Crystal record: Mg3HgTeSe3 (Ima2)

This crystal was modelled from Mg3HgTe4 (P-43m; itself a constructed crystal) by replacing 75% of the Te by Se in an ordered pattern, then rearranging the Se and Te atoms into a pattern of space group Ima2.

The geometry is from HSE06 (VASP, 450 eV cutoff) under symmetry constraints. Values from r2SCAN (VASP) and the machine-learned potential PET-OMat-S follow a separate relaxation.

Computing times, on virtual CPUs of a shared Intel Xeon server
Method | k-points | One run
HSE06 (VASP) | 2×2×2 | 5.9 min on 4 CPUs
r2SCAN (VASP) | 4×4×4 | 6 min on 2 CPUs
SCAN (VASP) | 4×4×4 | 8.5 min on 2 CPUs
mBEEF (VASP) | 4×4×4 | 3.2 min on 4 CPUs
RS-DDH (VASP) | 2×2×2 | 2.6 min on 8 CPUs
PET-OMat-S | n/a | under 1 s on 1 CPU
One run is the wall time to compute the 16-atom cell from scratch, at fixed geometry with those k-points, plus any analysis of its bands, orbitals and charges, which differs between methods. One run of RS-DDH (VASP) leaves out the run for its permittivity. Semilocal runs correct the energies, forces and stresses of HSE06 (VASP) for a coarse k-mesh, and a single run's time leaves them out.

Spin-orbit coupling is left out of the properties listed below, though the crystal holds Hg and Te. The HSE06 k-mesh is coarse, which can put its gap about 0.05 eV off.

The crystal is orthorhombic (Ima2). Its primitive cell in POSCAR format:
Mg3HgTeSe3
1.0
6.1351 -0.0013 6.1122
-6.1351 6.1122 0.016
0.0173 -6.1308 6.1135
Mg Se Te Hg
6 6 2 2
Direct
0.5177 0.4823 0.9867
0.0177 0.9823 0.4569
0.495 0.005 0.9945
0.0111 0.4889 0.4784
0.5111 0.9889 0.4784
0.995 0.505 0.9945
0.3923 0.1173 0.849
0.8923 0.6173 0.355
0.8827 0.6077 0.849
0.3827 0.1077 0.355
0.8812 0.1188 0.3651
0.3812 0.6188 0.3515
0.3815 0.6185 0.8695
0.8815 0.1185 0.8466
0.0081 0.9919 0.9843
0.5081 0.4919 0.4784

Property | HSE06 | r2SCAN | PET-OMat-S
Band gap (eV) | 1.87 | 1.43 | n/a
Formation energy (eV/atom) | −1.045 | −1.059 | −0.895
Volume per atom (Å³) | 28.69 | 28.68 | 29.54
Bulk modulus (GPa) | n/a | n/a | 41

In HSE06 the gap is direct in this ordered cell; the valence edge is mainly Te p and Se p; the conduction edge is mainly Hg s and Se s. PBEsol in the program VASP disagrees on the band gap, giving 0.95 eV.

At 0 K, PET-OMat-S finds no imaginary vibration at the zone centre. In HSE06 another ordering, of space group R3m, lies 3 meV/atom lower.